Relaxed surfaces of CsW3Br3Cl4 (R3)

Miller indices refer to the conventional cell with roughly a = 10.2 Å, c = 22.9 Å. A slab's termination, or an adsorbate's site, needn't be the most stable one. Unless it was free, the lattice is the bulk crystal's, which may come from another functional.

A (0001) slab (12 Br, 16 Cl, 4 Cs and 12 W atoms), relaxed in r2SCAN with the first 15 atoms held:
44
Lattice="10.1646 0 0 -5.0823 8.8028 0 0 0 30.3696" pbc="T T F"
Cl 3.623 0.434 12.482
W 5.841 1.629 12.508
W 3.572 2.93 12.508
Cl 7.978 2.921 12.482
W 5.833 4.244 12.508
Cl 3.646 5.448 12.482
Br 1.383 3.052 13.897
Br -3.13 6.079 13.897
Br 1.747 8.474 13.897
Cl 5.082 2.934 14.493
Cs 0 5.869 15.876
Cl 0 0 16.074
Br 3.663 0.235 16.634
Br 8.13 3.055 16.634
Br 3.454 5.513 16.634
Cl 5.082 2.934 8.383
Br -1.395 2.98 8.997
Br 3.199 6.104 8.997
Br -1.804 8.521 8.997
Cl 6.57 0.442 10.391
W 4.339 1.621 10.38
Cl 2.18 2.892 10.391
W 6.591 2.947 10.38
W 4.317 4.234 10.38
Cl 6.496 5.469 10.391
Cs 0 5.869 10.796
Cs 0 0 12.246
W 1.506 0.034 18.088
W 9.382 1.288 18.088
Cl 1.379 2.553 18.101
Cl -3.561 6.332 18.101
W 4.358 7.481 18.088
Cl 2.182 8.72 18.101
Cs 5.082 2.934 19.823
W 0.746 1.313 20.215
Cl -1.442 2.514 20.175
Cl 3.626 6.297 20.175
W -4.319 7.5 20.215
Cl -2.184 8.794 20.175
W 3.572 8.793 20.215
Br 6.518 0.062 21.629
Br 1.877 3.127 21.629
Br 6.852 5.613 21.629
Cl 0 0 22.205

A (0001) slab (24 Br, 32 Cl, 8 Cs and 24 W atoms), relaxed in r2SCAN with the first 44 atoms held:
88
Lattice="10.1646 0 0 0 17.6056 0 0 0 31.7529" pbc="T T F"
Cl 3.623 0.434 12.482
W 5.841 1.629 12.508
W 3.572 2.93 12.508
Cl 7.978 2.921 12.482
W 5.833 4.244 12.508
Cl 3.646 5.448 12.482
Cl 8.705 9.236 12.482
W 0.759 10.431 12.508
Cl 2.895 11.724 12.482
W 8.654 11.733 12.508
W 0.751 13.047 12.508
Cl 8.729 14.251 12.482
Br 1.383 3.052 13.897
Br 7.034 6.079 13.897
Br 1.747 8.474 13.897
Br 6.465 11.855 13.897
Br 1.952 14.882 13.897
Br 6.83 17.277 13.897
Cl 5.082 2.934 14.493
Cl 0 11.737 14.493
Cs 0 5.869 15.876
Cs 5.082 14.671 15.876
Cl 0 0 16.074
Cl 5.082 8.803 16.074
Br 3.663 0.235 16.634
Br 8.13 3.055 16.634
Br 3.454 5.513 16.634
Br 8.745 9.037 16.634
Br 3.048 11.858 16.634
Br 8.536 14.316 16.634
W 1.505 0.033 18.067
W 9.383 1.287 18.067
Cl 1.372 2.555 18.085
Cl 6.609 6.337 18.085
W 4.359 7.483 18.067
Cl 2.184 8.714 18.085
W 6.587 8.836 18.067
W 4.301 10.089 18.067
Cl 6.454 11.357 18.085
Cl 1.526 15.14 18.085
W 9.441 16.286 18.067
Cl 7.266 17.517 18.085
Cs 5.082 2.934 18.807
Cs 0 11.737 18.807
Cl 5.087 2.922 8.384
Cl 10.159 11.748 8.383
Br 3.173 6.019 8.94
Br 8.449 8.532 8.936
Br 3.632 11.853 8.929
Br 8.789 2.928 9.009
Br 8.3 14.955 9.004
Br 3.228 17.328 9.005
Cl 6.542 0.424 10.393
W 4.332 1.623 10.383
Cl 2.171 2.898 10.407
W 6.587 2.943 10.382
W 4.315 4.235 10.379
Cl 6.495 5.449 10.395
Cl 1.506 9.265 10.405
W 9.431 10.421 10.379
Cl 7.277 11.692 10.391
W 1.511 11.755 10.379
W 9.4 13.034 10.382
Cl 1.419 14.282 10.402
Cs 0.01 5.969 10.785
Cs 5.079 14.559 10.796
Cs 10.154 17.578 11.043
W 8.658 0.004 20.193
W 0.755 1.31 20.192
Cl 8.742 2.531 20.168
Cl 3.625 6.284 20.163
W 5.839 7.496 20.192
W 3.569 8.792 20.195
Cl 7.976 8.778 20.173
W 5.831 10.113 20.195
Cl 3.636 11.308 20.167
Cl 8.698 15.12 20.173
W 0.76 16.302 20.196
Cl 2.903 17.6 20.162
Br 6.467 0.196 21.62
Br 1.986 3.117 21.634
Br 6.789 5.491 21.618
Br 1.422 8.876 21.588
Br 6.998 11.931 21.571
Br 1.75 14.414 21.591
Cl 10.16 0.011 22.197
Cl 5.087 8.793 22.194
Cs 5.079 2.972 23.395

A (10-11) slab (12 Br, 16 Cl, 4 Cs and 12 W atoms), relaxed in r2SCAN with the first 19 atoms held:
44
Lattice="9.6706 0 0 -4.3287 8.6477 0 0 0 32.3801" pbc="T T F"
W 5.299 4.475 12.529
W 6.999 2.569 12.976
Br 5.383 6.997 13.139
Cl 2.929 4.164 13.241
W 4.51 2.305 13.757
Br -0.338 2.6 14.117
Cl 6.238 0.508 14.167
Cs -0.5 6.282 14.779
Cl 6.045 3.927 14.872
Br 3.331 1.622 15.966
Br 2.866 6.117 16.414
Cs -4.279 8.617 16.475
Cl 0.305 3.992 17.701
Br -2.834 5.671 18.204
Cl 0.207 7.561 18.411
W 1.849 5.682 18.765
Cl 3.454 3.84 19.287
W -0.617 5.463 19.537
Br 1.154 0.955 19.706
Br 7.214 3.463 8.183
Cs 0.197 5.667 8.46
Cl 4.634 1.324 9.471
Br 1.424 2.874 10.096
Cl 4.513 4.869 10.182
W 6.175 3.012 10.537
Cl 7.787 1.171 11.053
W 3.708 2.778 11.322
Br 1.208 6.924 11.474
Cl -1.99 4.642 11.694
W 5.424 0.861 11.804
Cl 3.021 0.693 12.518
Cl 3.348 7.317 19.905
W 1.091 3.534 20.031
Cl -1.336 3.395 20.718
W 0.966 7.149 20.753
W 2.677 5.247 21.206
Br 5.339 1.006 21.361
Cl -1.403 6.832 21.476
W 0.183 4.971 21.983
Cl 1.919 3.178 22.376
Br 4.952 5.311 22.394
Cs 8.747 0.561 22.866
Cl 1.701 6.606 23.105
Br -0.968 4.27 24.172

A (10-14) slab (18 Br, 24 Cl, 6 Cs and 18 W atoms), relaxed in r2SCAN with the first 37 atoms held:
66
Lattice="10.1646 0 0 0 14.03 0 0 0 33.6909" pbc="T T F"
Cl 2.187 5.841 12.941
W 6.592 5.848 12.968
Br 1.628 13.312 13.013
Cs 0 2.63 13.418
W 4.331 4.749 13.688
Br 8.782 6.507 14.197
Cl 6.518 3.727 14.326
Cl 0 10.253 14.346
Cl 5.082 6.932 14.631
Cl 8.638 13.417 14.678
Br 6.502 10.364 14.943
W 0.724 12.449 15.29
Br 3.13 3.975 15.855
W 8.66 11.317 16.032
Cl 2.898 11.429 15.98
Cl 1.459 0.558 16.401
Br 2.035 8.004 16.488
W 0.781 10.268 16.718
W 9.406 13.603 17.078
Br 8.417 1.971 17.168
Cs 0 5.235 17.396
Cl 8.793 9.218 17.428
Br 6.711 5.948 17.835
W 1.51 12.514 17.791
Cl 7.269 12.507 17.764
Cs 5.082 9.296 18.24
W 9.413 11.414 18.511
Br 3.699 13.173 19.02
Cl 1.436 10.393 19.149
Cl 5.082 2.888 19.168
Cl 3.556 6.053 19.5
Cl 0 13.598 19.454
Br 1.419 2.999 19.766
W 5.806 5.085 20.113
Br 8.213 10.641 20.678
Cl 7.981 4.065 20.802
W 3.577 3.953 20.854
Br 6.815 6.495 8.256
Cl 5.079 3.555 9.536
Cl 3.588 6.751 9.87
Br 1.424 3.719 10.134
W 5.819 5.768 10.463
W 3.572 4.649 11.207
Cl 7.98 4.716 11.2
Cl 6.525 7.921 11.575
Br 7.042 1.246 11.734
W 5.855 3.592 11.908
Cs 5.032 12.262 12.029
W 4.321 6.929 12.252
Br 3.238 9.285 12.508
Cl 3.694 2.546 12.629
Cl 6.548 7.226 21.22
Br 7.166 0.65 21.425
W 5.866 2.905 21.547
W 4.329 6.244 21.895
Br 3.385 8.673 22.016
Cs 5.117 11.877 22.028
Cl 3.709 1.843 22.245
Cl 2.188 5.183 22.577
W 6.59 5.157 22.613
Cs 0.008 2.495 23.194
W 4.324 4.055 23.332
Br 8.744 5.84 23.852
Cl 6.51 3.039 23.995
Cl 5.074 6.243 24.289
Br 3.1 3.264 25.46

A (01-12) slab (12 Br, 16 Cl, 4 Cs and 12 W atoms), relaxed in r2SCAN with the first 20 atoms held:
44
Lattice="9.6706 0 0 0 10.1646 0 0 0 31.4015" pbc="T T F"
Cl 0.207 2.895 12.773
W 0.181 8.654 12.782
Br 5.004 8.536 13.233
Cl 3.351 1.526 13.458
Br 8.673 6.465 13.528
W 0.971 0.759 13.816
Cl 8.271 0 13.983
Cl 1.717 8.705 14.75
Br 6.496 3.048 15.187
Br 1.054 1.747 16.215
Cl 5.647 6.454 16.465
Cs 4.842 0 16.601
Cl 8.796 5.082 17.274
Br 8.208 8.745 17.428
W 6.43 4.301 17.461
Cl 4.015 3.646 17.761
Br 2.508 7.034 18.119
W 7.191 6.587 18.458
Cl 7.251 2.184 18.566
W 4.725 5.833 18.734
Br 1.088 8.116 8.208
Cl 0.31 1.377 9.465
Cs 9.289 5.117 9.941
Cl 3.45 10.16 10.265
Br 2.902 3.664 10.421
W 1.08 9.381 10.461
Cl 8.322 8.738 10.77
Br 6.861 2.026 11.108
W 1.849 1.504 11.461
Cl 1.928 7.262 11.579
W 9.052 0.759 11.739
W 2.669 9.443 12.539
Cs 5.214 5.054 12.795
W 8.01 4.356 19.537
Cl 5.541 7.994 19.73
W 5.523 3.575 19.781
Cs 1.019 10.038 19.795
Br 0.651 3.378 20.131
Br 4.342 1.359 20.48
Cl 8.688 6.593 20.459
W 6.299 5.855 20.813
Cl 3.924 5.077 20.971
Cl 7.052 3.651 21.745
Br 6.231 6.92 23.106
